Relaxed crystal structures

MgZn3Te4 (P-4m2), relaxed in r2SCAN:
{"group": "P-4m2", "cell": {"a": 4.375, "c": 12.464}, "sites": [["Mg", "1a", 0, 0, 0], ["Zn", "2f", 0.5, 0.5, 0.2581], ["Zn", "1d", 0, 0, 0.5], ["Te", "2g", 0, 0.5, 0.1368], ["Te", "2g", 0, 0.5, 0.6209]]}

CdZn3Te4 (P-4m2), relaxed in r2SCAN:
{"group": "P-4m2", "cell": {"a": 4.39, "c": 12.512}, "sites": [["Cd", "1a", 0, 0, 0], ["Zn", "2f", 0.5, 0.5, 0.2599], ["Zn", "1d", 0, 0, 0.5], ["Te", "2g", 0, 0.5, 0.1405], ["Te", "2g", 0, 0.5, 0.62]]}

HgZn3Te4 (P-4m2), relaxed in r2SCAN:
{"group": "P-4m2", "cell": {"a": 4.393, "c": 12.506}, "sites": [["Hg", "1a", 0, 0, 0], ["Zn", "2f", 0.5, 0.5, 0.2599], ["Zn", "1d", 0, 0, 0.5], ["Te", "2g", 0, 0.5, 0.1413], ["Te", "2g", 0, 0.5, 0.62]]}

Mg2Zn5Te7 (I-4m2), relaxed in r2SCAN:
{"group": "I-4m2", "cell": {"a": 4.381, "c": 43.783}, "sites": [["Zn", "2a", 0, 0, 0], ["Zn", "4e", 0, 0, 0.5688], ["Mg", "4e", 0, 0, 0.1422], ["Zn", "4e", 0, 0, 0.7156], ["Te", "4f", 0, 0.5, 0.0344], ["Te", "4f", 0, 0.5, 0.6033], ["Te", "4f", 0, 0.5, 0.1811], ["Te", "2d", 0, 0.5, 0.75]]}

Mg3Zn7Te10 (P-4m2), relaxed in r2SCAN:
{"group": "P-4m2", "cell": {"a": 4.384, "c": 31.301}, "sites": [["Mg", "1a", 0, 0, 0], ["Zn", "2f", 0.5, 0.5, 0.1026], ["Zn", "2e", 0, 0, 0.1987], ["Mg", "2f", 0.5, 0.5, 0.3013], ["Zn", "2e", 0, 0, 0.4039], ["Zn", "1c", 0.5, 0.5, 0.5], ["Te", "2g", 0, 0.5, 0.0544], ["Te", "2g", 0, 0.5, 0.8494], ["Te", "2g", 0, 0.5, 0.2469], ["Te", "2g", 0, 0.5, 0.6443], ["Te", "2g", 0, 0.5, 0.4519]]}

Mg3Zn7Te10 (P-4m2), relaxed in PBEsol:
{"group": "P-4m2", "cell": {"a": 4.35, "c": 31.142}, "sites": [["Mg", "1a", 0, 0, 0], ["Zn", "2f", 0.5, 0.5, 0.1028], ["Zn", "2e", 0, 0, 0.1986], ["Mg", "2f", 0.5, 0.5, 0.3014], ["Zn", "2e", 0, 0, 0.4042], ["Zn", "1c", 0.5, 0.5, 0.5], ["Te", "2g", 0, 0.5, 0.0549], ["Te", "2g", 0, 0.5, 0.8493], ["Te", "2g", 0, 0.5, 0.2465], ["Te", "2g", 0, 0.5, 0.6437], ["Te", "2g", 0, 0.5, 0.4521]]}
